Relaxed structures: amorphous SiO2/HfO2 with an oxide layer of 75% Ac and 25% Ti

Each slab has the added oxide between SiO2 below and HfO2 above. Learned potentials melted, quenched and relaxed it. DFT then relaxed only its middle, for up to 12 steps.

A slab (Ac6Hf24O109Si24Ti2), relaxed in r2SCAN:
165
Lattice="10.5 0 0 0 10.5 0 0 0 30" pbc="T T F"
O 6.931 1.698 5.331
O 6.355 4.455 5.561
O 7.755 9.486 5.555
O 8.863 3.273 5.68
O 6.727 7.056 5.83
O 9.401 7.14 5.918
Si 7.271 3.165 5.975
Si 6.895 0.259 6.133
O 5.298 10.439 6.135
O 0.881 2.665 6.168
O 4.234 6.1 6.245
Si 8.002 7.991 6.217
Si 5.842 5.8 6.376
O 1.516 6.285 6.384
O 3.029 1.208 6.753
Si 10.006 3.238 6.817
O 3.01 3.944 6.775
Si 10.464 6.344 6.924
Si 2.876 5.554 6.969
Si 2.219 2.569 7.087
Si 4.367 0.51 7.338
O 10.113 4.796 7.263
O 7.133 3.147 7.588
O 7.339 0.576 7.691
O 8.03 8.326 7.801
O 6.109 5.636 7.963
O 9.803 2.257 8.136
O 5.075 1.674 8.241
O 10.271 7.116 8.348
O 4.183 9.731 8.3
Si 6.678 1.872 8.458
O 2.779 5.827 8.568
O 1.797 2.549 8.667
Si 8.895 7.682 9.006
Si 0.315 2.431 9.378
Si 6.758 5.702 9.45
O 8.201 6.356 9.47
Si 3.675 9.278 9.817
O 7.074 1.889 9.971
O 2.978 7.842 10.001
O 10.141 3.721 10.129
Si 2.656 6.231 10.123
O 9.144 8.765 10.186
O 5.741 6.604 10.299
O 0.36 1.148 10.356
O 7.276 4.443 10.427
O 2.678 10.393 10.444
O 1.118 6.092 10.671
O 5.016 9.16 10.739
Si 8.861 4.173 11.039
O 3.515 5.281 11.074
Si 1.565 0.641 11.339
Si 5.688 7.833 11.378
Si 7.395 1.728 11.53
Si 8.444 9.194 11.598
O 8.033 0.255 11.716
O 7.179 8.245 11.754
O 8.56 2.837 11.931
O 9.399 5.467 11.869
O 2.176 1.982 12.014
Si 0.486 5.869 12.13
O 6.186 2.052 12.51
Ac 5.133 4.508 12.61
O 0.975 10.286 12.569
O 5.042 7.168 12.678
O 9.34 8.903 12.892
O 1.017 4.604 13.046
O 0.926 7.136 13.022
Ti 1.89 3.07 13.444
Si 10.392 9.828 13.705
O 3.517 3.364 14.083
O 6.969 4.335 14.281
O 3.115 8.081 14.394
O 9.669 0.501 14.526
Si 1.592 7.596 14.456
Ti 4.905 7.397 14.596
O 6.985 7.066 14.686
Ac 7.334 1.839 14.814
O 0.637 8.903 14.846
O 9.224 5.652 14.862
Si 7.6 5.614 15.032
O 1.148 2.888 15.105
O 4.536 5.798 15.151
O 1.424 6.372 15.502
Hf 0.279 4.753 15.643
O 5.176 1.694 15.697
Hf 3.497 2.57 16.101
O 9.155 3.104 16.095
O 5.255 8.328 16.14
O 2.535 0.892 16.177
O 7.337 5.497 16.705
O 7.439 0.205 16.834
Ac 0.222 1.053 16.777
Ac 7.634 8.176 17.068
O 2.534 4.132 17.17
Ac 4.288 10.154 17.434
O 10.223 5.063 17.491
Hf 8.335 4.019 17.702
Ac 4.123 6.269 17.651
O 4.125 2.266 18.125
O 2.813 8.245 18.074
O 6.753 2.85 18.161
O 9.273 2.234 18.614
Hf 7.618 0.939 18.675
O 1.688 1.744 18.728
O 5.783 8.191 18.695
O 9.267 7.376 18.853
O 8.889 9.974 18.964
Hf 2.513 3.638 19.118
O 2.044 5.981 19.133
Hf 0.017 5.789 19.38
O 5.861 0.373 19.461
O 4.399 4.394 19.505
O 8.701 4.691 19.604
Hf 5.322 2.64 19.723
Hf 2.318 7.997 19.968
O 0.678 3.998 20.08
O 0.868 9.526 20.056
O 3.523 9.795 20.075
Hf 2.014 0.661 20.373
Hf 9.371 8.662 20.366
Hf 9.382 2.985 20.503
Hf 5.519 8.932 20.505
O 3.642 2.036 20.743
O 7.458 2.151 20.69
O 0.394 7.206 20.838
O 4.08 7.436 20.807
O 7.434 8.325 20.905
O 0.296 1.633 20.963
O 2.167 0.388 22.491
O 5.67 0.388 22.49
O 9.165 0.382 22.488
O 2.162 5.637 22.488
O 5.668 5.639 22.485
O 9.171 5.632 22.486
O 2.168 2.913 22.679
O 5.667 2.914 22.676
O 9.167 2.908 22.682
O 2.168 8.163 22.68
O 5.667 8.165 22.677
O 9.169 8.159 22.679
Hf 0.418 1.794 22.971
Hf 3.917 1.797 22.971
Hf 7.416 1.795 22.972
Hf 0.417 7.043 22.972
Hf 3.916 7.049 22.969
Hf 7.416 7.046 22.967
Hf 2.167 4.381 24.07
Hf 5.667 4.382 24.067
Hf 9.167 4.38 24.071
Hf 2.168 9.63 24.072
Hf 5.668 9.631 24.07
Hf 9.167 9.628 24.07
O 0.415 0.42 24.442
O 3.918 0.422 24.442
O 7.418 0.422 24.446
O 0.415 5.67 24.447
O 3.916 5.672 24.438
O 7.417 5.673 24.438
O 0.419 3.229 24.497
O 3.918 3.232 24.497
O 7.414 3.232 24.497
O 0.418 8.479 24.498
O 3.918 8.48 24.498
O 7.416 8.48 24.494

A slab (Ac6Hf24O109Si24Ti2), relaxed in r2SCAN:
165
Lattice="10.5 0 0 0 10.5 0 0 0 30" pbc="T T F"
O 0.493 5.216 5.269
O 2.573 7.153 5.457
O 10.473 7.84 5.712
O 10.097 2.412 5.873
Si 1.056 6.641 5.895
O 5.292 7.533 5.977
O 3.752 9.564 6.009
O 7.954 8.522 6.122
Si 0.107 3.94 6.261
O 7.368 5.939 6.337
Si 3.743 7.962 6.309
O 5.491 1.182 6.476
Si 6.806 7.455 6.593
O 10.063 10.273 6.599
O 2.925 1.389 6.748
Si 9.496 8.738 6.665
Si 4.159 0.345 6.902
O 8.011 1.134 7.009
Si 9.605 1.288 6.981
O 1.523 3.655 6.965
O 6.892 3.44 7.13
O 9.396 4.462 7.199
Si 6.64 1.864 7.407
Si 7.82 4.749 7.362
O 1.114 6.364 7.487
Si 2.595 2.684 7.639
O 3.295 7.754 7.874
O 3.906 3.559 7.958
O 6.683 7.696 8.204
O 9.544 8.254 8.226
O 5.128 5.672 8.426
O 4.412 10.347 8.438
O 10.08 1.79 8.475
Si 2.109 6.927 8.619
O 7.615 5.301 8.881
O 6.284 1.548 8.972
O 2.072 2.208 9.075
Si 4.027 4.717 9.079
Si 6.416 6.373 9.089
O 2.692 5.607 9.335
Si 0.538 2.378 9.585
O 0.036 3.881 9.64
Si 10.207 7.823 9.633
O 1.337 7.957 9.58
Si 5.147 0.624 9.691
O 9.88 6.301 9.929
O 4.121 1.502 10.627
O 4.524 4.32 10.555
Si 10.038 4.92 10.742
O 6.56 6.6 10.696
O 5.816 10.107 10.765
O 0.266 1.622 10.968
O 9.755 8.638 10.956
O 8.526 4.669 11.372
O 0.579 4.862 11.935
Si 7.35 5.71 11.851
Si 3.817 1.768 12.208
Si 4.606 4.653 12.165
O 1.095 9.953 12.214
Si 0.802 1.032 12.353
Si 0.026 8.742 12.389
Si 5.995 10.204 12.389
O 2.25 1.677 12.649
O 6.193 4.82 12.556
O 7.435 0.462 12.664
O 3.779 5.876 12.747
O 4.259 3.189 12.805
O 4.716 0.619 12.976
O 8.084 6.591 12.987
O 0.837 7.562 13.093
O 5.838 8.791 13.113
O 10.02 1.222 13.414
O 9.344 9.241 13.429
Si 8.702 0.239 13.664
Ac 3.486 8.024 13.8
Ac 10.165 5.523 13.915
O 2.41 10.074 14.821
Ac 7.356 7.844 14.962
O 8.124 0.099 15.154
O 5.202 6.739 15.65
O 9.845 7.342 15.744
Hf 3.629 0.755 15.831
O 5.179 9.821 15.833
O 2.762 2.635 15.885
O 0.479 4.845 16.12
O 8.046 5.544 16.147
O 5.447 1.837 16.306
O 2.672 7.621 16.26
Ac 0.679 9.245 16.402
Ac 6.166 4.089 16.638
Hf 6.689 0.312 16.756
Hf 2.018 4.037 16.999
Ti 4.103 6.888 17.028
O 8.136 1.825 17.215
O 3.77 5.093 17.241
O 7.611 8.905 17.227
Hf 9.632 6.019 17.314
O 2.573 0.291 17.439
Ti 9.43 2.287 18.333
O 0.952 2.796 18.264
O 9.193 4.118 18.347
O 0.095 7.707 18.26
O 5.226 7.267 18.644
O 0.005 0.412 18.69
O 1.248 5.339 18.661
O 5.984 10.383 18.658
O 6.137 3.898 18.994
O 8.241 6.626 18.987
Hf 7.096 8.283 18.978
Hf 1.948 1.109 19.148
O 3.195 2.837 19.388
O 2.703 7.694 19.802
O 8.764 1.986 20
Hf 0.839 7.272 19.982
O 3.256 0.048 20.122
Hf 1.56 4.032 20.132
O 8.151 9.451 20.193
Hf 5.114 0.124 20.402
Hf 4.771 3.705 20.361
Hf 9.605 0.112 20.512
Ac 8.191 4.583 20.453
Hf 4.36 6.982 20.508
O 3.253 5.142 20.581
O 0.917 2.033 20.869
O 5.605 8.707 20.895
O 0.432 9.046 20.931
O 5.664 1.985 21.002
O 0.372 5.472 21.002
O 5.804 5.484 21.019
O 4.459 0.212 22.628
O 9.709 0.209 22.624
O 4.459 3.716 22.63
O 9.71 3.711 22.62
O 4.458 7.212 22.631
O 9.708 7.21 22.621
O 1.739 0.209 22.828
O 6.988 0.208 22.814
O 1.74 3.707 22.824
O 6.989 3.709 22.815
O 1.739 7.21 22.826
O 6.985 7.206 22.822
Hf 0.626 1.958 23.109
Hf 5.874 1.958 23.105
Hf 0.626 5.458 23.106
Hf 5.871 5.456 23.113
Hf 0.625 8.958 23.109
Hf 5.874 8.958 23.108
Hf 3.213 0.208 24.216
Hf 8.46 0.206 24.206
Hf 3.211 3.708 24.217
Hf 8.462 3.706 24.205
Hf 3.211 7.209 24.218
Hf 8.463 7.205 24.207
O 2.066 1.959 24.641
O 4.509 1.962 24.582
O 7.315 1.956 24.629
O 9.757 1.961 24.58
O 2.065 5.459 24.637
O 4.508 5.459 24.592
O 7.316 5.454 24.635
O 9.758 5.456 24.577
O 2.067 8.959 24.64
O 4.51 8.961 24.586
O 7.317 8.959 24.63
O 9.758 8.955 24.58

A slab (Ac6Hf24O109Si24Ti2), relaxed in r2SCAN:
165
Lattice="10.5 0 0 0 10.5 0 0 0 30" pbc="T T F"
O 1.396 0.926 5.388
O 4.021 1.155 5.43
O 2.792 8.955 5.435
O 6.609 2.054 5.583
O 0.823 3.657 5.693
Si 2.76 0.124 5.848
O 9.337 1.757 5.835
O 4.261 6.503 5.885
O 4.731 3.863 5.958
Si 0.438 2.083 6.078
Si 5.057 2.26 6.116
O 1.676 6.366 6.282
Si 2.963 7.455 6.265
O 9.622 5.495 6.494
Si 7.914 2.068 6.588
Si 0.707 5.04 6.632
Si 5.08 5.308 6.683
O 6.716 5.609 6.696
O 8.079 3.522 7.292
Si 8.201 5.135 7.265
O 2.84 0.066 7.467
O 0.707 1.94 7.66
O 5.08 1.998 7.729
O 3.342 8.028 7.742
O 7.493 1.018 7.779
O 5.368 9.921 8.042
O 1.086 4.467 8.144
O 4.499 5.243 8.212
Si 3.788 9.513 8.236
Si 6.01 0.874 8.458
O 8.447 5.785 8.722
Si 0.792 3.009 8.863
O 9.795 2.967 9.623
O 6.19 6.832 9.599
Si 4.995 5.649 9.741
O 3.527 9.861 9.753
Si 7.752 6.633 9.867
O 6.079 0.959 10.053
O 1.823 2.685 10.066
O 8.585 7.949 10.249
O 5.915 4.395 10.364
O 3.969 6.15 10.82
O 1.731 8.418 10.862
Si 9.178 2.46 11.043
O 8.455 1.01 11.072
Si 2.701 9.697 11.085
O 7.963 5.706 11.281
Si 6.909 0.553 11.373
O 1.776 0.464 11.461
Si 1.556 2.065 11.558
O 7.921 3.272 11.677
Si 6.823 4.454 11.71
Si 8.586 8.629 11.743
O 7.254 9.508 11.719
O 10.464 6.554 11.86
O 10.497 2.373 12.012
Si 0.801 7.94 12.108
O 10.083 9.109 12.152
O 3.885 9.513 12.184
O 5.889 0.889 12.598
Si 9.075 6.133 12.602
O 2.522 2.656 12.673
O 8.267 7.525 12.932
O 6.091 4.894 13.046
Ac 4.277 6.979 13.114
O 1.812 7.854 13.332
Si 4.827 10.329 13.319
O 9.122 4.95 13.571
O 3.68 0.686 14.089
O 5.492 9.086 14.054
Si 3.056 2.237 14.191
O 4.191 3.258 14.579
Ac 9.81 3.264 15.144
O 1.842 2.123 15.234
O 7.255 2.957 15.211
O 3.959 5.916 15.18
Ac 1.397 9.547 15.247
Hf 5.8 4.29 15.289
O 10.09 7.937 15.514
O 9.863 0.502 15.584
Ac 7.839 9.105 15.625
O 6.619 5.947 16.045
O 1.52 5.088 16.132
O 6.117 0.443 16.399
Si 2.861 6.013 16.395
O 2.139 7.474 16.565
O 9.479 4.87 16.775
Ti 6.773 2.011 16.95
O 5.426 3.279 17.012
Hf 0.076 6.605 16.97
O 6.177 8.412 17.228
O 8.686 2.399 17.348
O 1.49 10.456 17.393
Hf 10.064 0.819 17.565
Ac 2.824 2.973 17.632
Ti 6.94 6.719 17.692
O 8.603 7.379 17.659
O 3.534 5.434 17.768
O 8.565 10.009 17.814
O 0.491 2.499 18.428
Hf 5.455 9.977 18.427
O 4.033 0.953 18.592
O 0.362 8.072 18.554
O 6.755 1.2 18.687
Hf 9.349 3.988 18.719
O 7.575 5.017 18.719
O 0.314 5.397 18.785
O 3.854 8.788 18.793
Hf 1.977 9.318 19.167
Hf 9.158 8.887 19.383
O 6.437 7.298 19.488
O 0.115 10.479 19.479
Ac 3.964 6.457 20.099
O 9.151 2.293 20.212
O 2.417 2.51 20.209
Hf 0.654 1.616 20.541
O 1.9 7.791 20.503
Hf 7.355 1.327 20.581
Hf 4.075 1.383 20.608
Hf 7.468 5.939 20.553
Hf 0.494 6.339 20.552
O 9.092 7.346 20.617
O 5.601 10.285 20.585
O 2.207 0.019 20.873
O 5.691 2.412 20.882
O 9.229 4.825 20.876
O 8.593 10.122 20.901
O 2.003 5.113 21.013
O 5.731 5.112 21.041
O 0.36 0.924 22.619
O 3.87 0.924 22.621
O 7.359 0.925 22.622
O 0.364 6.176 22.618
O 3.868 6.173 22.62
O 7.362 6.175 22.62
O 0.364 3.645 22.808
O 3.866 3.643 22.81
O 7.368 3.645 22.812
O 0.36 8.896 22.822
O 3.863 8.895 22.819
O 7.358 8.894 22.82
Hf 2.116 4.759 23.096
Hf 5.616 4.761 23.096
Hf 9.116 4.759 23.098
Hf 2.112 10.007 23.103
Hf 5.612 10.011 23.108
Hf 9.108 10.008 23.105
Hf 0.362 2.172 24.202
Hf 3.864 2.172 24.203
Hf 7.364 2.173 24.205
Hf 0.361 7.418 24.208
Hf 3.862 7.419 24.208
Hf 7.358 7.419 24.209
O 2.112 0.873 24.575
O 5.612 0.876 24.584
O 9.109 0.873 24.578
O 2.113 3.315 24.621
O 5.615 3.319 24.623
O 9.117 3.317 24.627
O 2.112 6.119 24.574
O 5.613 6.122 24.578
O 9.112 6.121 24.576
O 2.112 8.562 24.631
O 5.609 8.566 24.637
O 9.108 8.563 24.632

A slab (Ac6Hf24O109Si24Ti2), relaxed in r2SCAN:
165
Lattice="10.5 0 0 0 10.5 0 0 0 29" pbc="T T F"
O 1.267 0.123 5.016
O 0.49 7.967 5.12
O 6.557 0.323 5.21
O 2.345 2.781 5.188
O 3.813 0.568 5.328
O 9.202 10.196 5.257
O 9.549 5.747 5.509
Si 2.338 1.19 5.646
O 5.148 8.707 5.617
Si 0.176 9.542 5.588
O 1.743 5.409 5.673
O 7.135 4.186 5.834
O 4.388 4.452 5.901
Si 0.481 6.482 5.906
O 7.004 6.656 5.93
Si 5.132 10.328 5.873
Si 2.765 4.144 6.043
Si 7.849 10.387 6.141
Si 8.097 5.47 6.21
Si 6.256 7.944 6.548
Si 5.749 4.013 6.724
O 7.51 8.94 6.812
O 1.971 1.234 7.229
O 0.181 9.492 7.202
O 5.652 2.505 7.278
O 7.8 0.941 7.403
O 5.297 0.058 7.499
O 0.517 6.892 7.48
O 2.685 3.723 7.613
O 8.501 5.274 7.785
O 5.387 7.601 7.879
Si 6.307 1.23 8.05
O 5.978 4.854 8.115
Si 0.326 8.301 8.271
Si 2.272 2.344 8.359
Si 7.387 5.112 8.945
O 1.541 8.856 9.105
O 3.598 1.867 9.245
O 9.466 8.35 9.186
Si 5.335 8.091 9.433
O 1.153 2.662 9.466
O 6.163 1.252 9.629
O 6.747 8.876 9.61
O 7.642 6.479 9.761
O 3.973 8.888 9.776
O 7.582 3.936 10.04
Si 8.079 8.004 10.026
Si 2.515 8.421 10.307
Si 4.747 1.71 10.395
O 2.3 6.817 10.465
O 5.249 6.937 10.596
O 5.287 3.113 11.03
Si 1.108 2.964 11.126
Ac 10.108 10.396 11.295
Si 6.735 3.691 11.418
O 1.17 4.619 11.429
O 10.26 2.245 11.543
O 8.399 8.44 11.512
O 4.469 0.686 11.592
O 1.865 9.145 11.563
Si 2.273 5.752 11.682
O 2.418 2.359 11.845
O 3.76 5.123 11.776
Si 5.096 6.02 11.9
O 6.427 5.148 12.103
O 7.523 2.883 12.542
Ti 3.195 1.005 12.965
O 2.233 6.692 13.102
O 1.286 0.455 13.245
O 8.549 0.535 13.207
O 4.889 6.847 13.319
O 10.284 8.991 13.403
Ti 1.649 8.94 13.568
O 3.349 9.663 13.68
Si 8.061 1.993 13.787
Ac 7.503 8.661 13.867
Si 3.528 6.488 14.217
O 3.808 1.674 14.459
O 9.461 2.506 14.492
Hf 10.391 0.637 14.672
O 3.438 5.019 14.882
O 7.019 1.9 15.011
O 8.616 7.19 15.338
O 1.241 9.323 15.384
O 3.242 7.44 15.467
O 6.137 9.701 15.524
O 9.019 10.006 15.635
Ac 9.101 4.813 16.026
O 0.613 6.502 16.007
Ac 5.056 3.264 16.14
Hf 10.143 8.248 16.139
Ac 3.779 10.031 16.138
O 0.915 1.335 16.171
Hf 2.284 5.651 16.629
Hf 7.37 0.314 16.708
O 1.353 3.86 16.652
O 6.877 4.631 16.712
Si 1.507 2.349 17.251
O 5.795 1.271 17.447
O 3.103 1.984 17.49
O 3.943 5.334 17.771
O 10.305 8.834 17.98
O 7.512 9.332 17.989
O 8.358 1.731 18.137
O 9.104 5.661 18.268
O 3.002 9.126 18.323
O 1.548 5.899 18.597
O 0.967 2.096 18.745
Ac 6.718 5.518 19.028
O 4.95 3.146 19.217
Hf 6.451 1.801 19.412
Hf 3.268 2.029 19.586
Hf 3.301 5.764 19.617
O 4.843 7.169 19.639
Hf 1.106 9.125 19.575
Hf 8.617 9.057 19.599
O 4.848 0.501 19.811
Hf 9.556 2.005 19.803
Hf 10.373 5.709 19.76
O 10.182 0.01 19.956
Hf 4.173 9.054 19.951
O 7.588 3.379 20.123
O 10.235 7.696 20.144
O 10.149 3.833 20.198
O 2.68 3.885 20.229
O 7.647 7.435 20.228
O 2.442 0.148 20.262
O 7.707 0.373 20.28
O 2.476 7.588 20.294
O 0.961 2.073 21.841
O 6.207 2.079 21.847
O 0.952 5.577 21.845
O 6.204 5.573 21.832
O 0.954 9.068 21.847
O 6.207 9.069 21.84
O 3.485 2.071 22.04
O 8.733 2.075 22.035
O 3.478 5.573 22.033
O 8.731 5.576 22.044
O 3.482 9.071 22.035
O 8.732 9.076 22.048
Hf 2.369 0.322 22.326
Hf 7.62 0.326 22.331
Hf 2.368 3.822 22.324
Hf 7.617 3.826 22.325
Hf 2.364 7.322 22.329
Hf 7.619 7.324 22.325
Hf 4.953 2.073 23.429
Hf 10.204 2.075 23.424
Hf 4.955 5.572 23.417
Hf 10.202 5.574 23.432
Hf 4.953 9.07 23.422
Hf 10.205 9.074 23.434
O 0.998 0.324 23.797
O 6.246 0.322 23.798
O 0.997 3.826 23.797
O 6.247 3.829 23.797
O 0.996 7.325 23.807
O 3.806 7.322 23.849
O 6.246 7.319 23.793
O 3.807 0.321 23.853
O 9.058 0.331 23.858
O 3.806 3.824 23.85
O 9.056 3.823 23.854
O 9.055 7.325 23.859

A slab (Ac6Hf24O109Si24Ti2), relaxed in r2SCAN:
165
Lattice="10.5 0 0 0 10.5 0 0 0 30" pbc="T T F"
O 7.506 3.908 5.31
O 5.923 6.235 5.5
O 10.264 2.8 5.588
Si 8.931 3.667 6.096
O 4.933 3.802 6.144
Si 6.281 4.722 6.072
O 3.517 6.931 6.129
O 5.306 8.948 6.142
O 1.143 0.468 6.218
O 2.437 2.69 6.224
O 4.754 1.205 6.436
O 9.44 5.187 6.406
Si 5.055 7.336 6.366
Si 0.943 2.064 6.503
O 1.452 8.335 6.624
Si 3.985 2.627 6.773
O 1.377 5.684 6.949
Si 2.263 7.018 7.132
Si 4.836 10.209 7.101
Si 1.723 9.815 7.203
O 8.547 2.899 7.479
O 3.308 9.922 7.528
O 6.855 5.044 7.561
Si 10.419 5.594 7.628
O 5.298 7.05 7.953
O 0.447 2.175 8.073
O 3.798 2.827 8.377
O 10.167 6.987 8.404
O 5.816 10.239 8.406
Si 6.586 6.3 8.545
O 7.691 7.498 8.61
O 1.031 9.946 8.624
Si 9.658 3 8.658
O 2.628 7.058 8.713
O 10.247 4.505 8.81
Si 9.076 7.508 9.466
Si 5.844 0.187 9.942
O 8.989 2.436 9.975
Si 3.979 2.631 9.953
O 5.261 1.677 10.136
O 6.408 5.893 10.11
O 9.722 8.843 10.139
Si 0.733 9.492 10.118
Si 2.318 6.943 10.326
O 7.351 0.19 10.529
O 2.639 1.967 10.571
O 4.285 4.026 10.661
O 1.812 8.437 10.691
O 8.836 6.549 10.757
O 1.095 5.982 10.86
O 4.91 9.7 10.866
O 0.806 0.202 11.17
O 3.6 6.46 11.196
Si 8.881 3.131 11.429
Si 7.468 5.825 11.36
O 7.733 4.238 11.544
O 10.317 3.8 11.638
Si 1.907 1.22 11.813
Si 3.838 4.988 11.893
Si 7.58 0.487 12.126
Si 0.862 4.936 12.138
O 8.4 1.917 12.4
O 2.382 4.391 12.4
Si 4.735 10.185 12.412
O 3.226 0.427 12.57
O 6.038 0.624 12.711
O 7.281 6.513 12.786
O 8.445 9.921 12.884
O 1.217 2.033 12.96
O 4.752 4.828 13.179
Ac 9.731 7.846 13.229
O 0.279 5.551 13.486
O 4.547 9.11 13.577
O 1.552 8.387 13.667
Ti 2.692 9.518 14.239
Ac 3.03 2.838 14.668
Ac 9.656 1.29 14.823
O 1.667 0.459 14.919
Ac 6.364 5.417 14.9
O 9.574 9.375 15.202
O 5.087 1.542 15.297
O 7.288 3.25 15.263
O 9.514 6.583 15.524
O 0.659 3.41 15.764
O 7.514 0.753 15.94
Ti 0.406 5.295 15.861
O 2.061 5.906 15.937
Si 6.498 2.029 15.985
O 3.293 9.35 15.973
Ac 5.751 9.444 16.015
O 4.985 6.98 16.156
O 4.239 4.211 16.251
Hf 9.509 8.215 16.693
Hf 1.901 0.056 16.93
O 7.535 8.08 17.049
O 2.791 1.936 17.163
Hf 3.677 6.003 17.181
O 0.953 8.614 17.172
O 0.136 1.099 17.256
O 6.108 2.343 17.56
O 0.047 5.095 17.652
Hf 0.812 3.061 17.913
Hf 4.343 3.086 18.084
O 5.182 4.984 18.406
O 2.531 4.226 18.486
O 6.072 9.82 18.466
O 2.546 9.874 18.717
O 9.501 8.832 18.775
O 9.557 3.16 18.948
O 2.795 6.936 18.859
Hf 7.425 8.265 19.08
O 8.081 6.323 19.239
Hf 1.123 8.29 19.158
O 1.291 1.83 19.571
O 4.327 1.679 19.708
Ac 9.53 0.81 19.809
Hf 9.485 5.014 19.878
O 5.848 7.404 19.925
O 0.501 6.616 20.014
Hf 6.088 5.512 20.143
Hf 5.698 0.208 20.161
Hf 2.335 5.408 20.181
Hf 2.587 0.581 20.285
O 7.565 9.783 20.602
O 0.775 4.248 20.705
O 7.7 4.286 20.704
O 4.201 4.633 20.717
O 0.897 9.719 20.652
O 4.193 9.708 20.755
O 2.467 0.371 22.342
O 5.968 0.375 22.342
O 9.468 0.37 22.343
O 2.466 5.618 22.326
O 5.964 5.622 22.325
O 9.47 5.619 22.329
O 2.467 3.089 22.526
O 5.969 3.093 22.529
O 9.471 3.089 22.524
O 2.466 8.344 22.533
O 5.968 8.347 22.536
O 9.466 8.343 22.533
Hf 0.719 4.205 22.808
Hf 4.217 4.205 22.807
Hf 7.721 4.205 22.805
Hf 0.717 9.457 22.825
Hf 4.217 9.457 22.824
Hf 7.718 9.459 22.826
Hf 2.468 1.62 23.924
Hf 5.969 1.623 23.924
Hf 9.47 1.623 23.923
Hf 2.466 6.864 23.915
Hf 5.967 6.865 23.915
Hf 9.467 6.867 23.916
O 0.721 0.324 24.3
O 4.219 0.323 24.299
O 7.719 0.325 24.301
O 0.718 2.767 24.342
O 4.217 2.766 24.34
O 7.721 2.768 24.338
O 0.72 5.569 24.284
O 4.216 5.568 24.283
O 7.716 5.57 24.279
O 0.715 8.011 24.346
O 4.215 8.009 24.344
O 7.718 8.011 24.348
